Relaxed structures from a DFT study of gaseous CrO2F; name: fluorodioxochromium

They can include metastable forms and fragments. An ion may have rearranged or come apart. Learned potentials proposed many of the starting structures.

The neutral form of CrO2F (1 Cr, 1 F and 2 O atoms, doublet), relaxed in ωB97X-D3(BJ):
4
pbc="F F F"
Cr -0.044 -0.07 -0.041
O -0.366 0.798 -1.286
O -1.141 -0.059 1.056
F 1.551 -0.668 0.27

The cation of CrO2F (1 Cr, 1 F and 2 O atoms, charge +1, singlet), relaxed in ωB97X-D3(BJ):
4
pbc="F F F"
Cr -0.121 -0.284 -0.155
O -0.315 0.844 -1.138
O -1.034 -0.026 1.018
F 1.469 -0.534 0.275

The anion of CrO2F (1 Cr, 1 F and 2 O atoms, charge -1, triplet), relaxed in ωB97X-D3(BJ):
4
pbc="F F F"
Cr -0.082 0.04 -0.012
O -0.33 0.814 -1.402
O -1.146 -0.094 1.188
F 1.559 -0.76 0.226
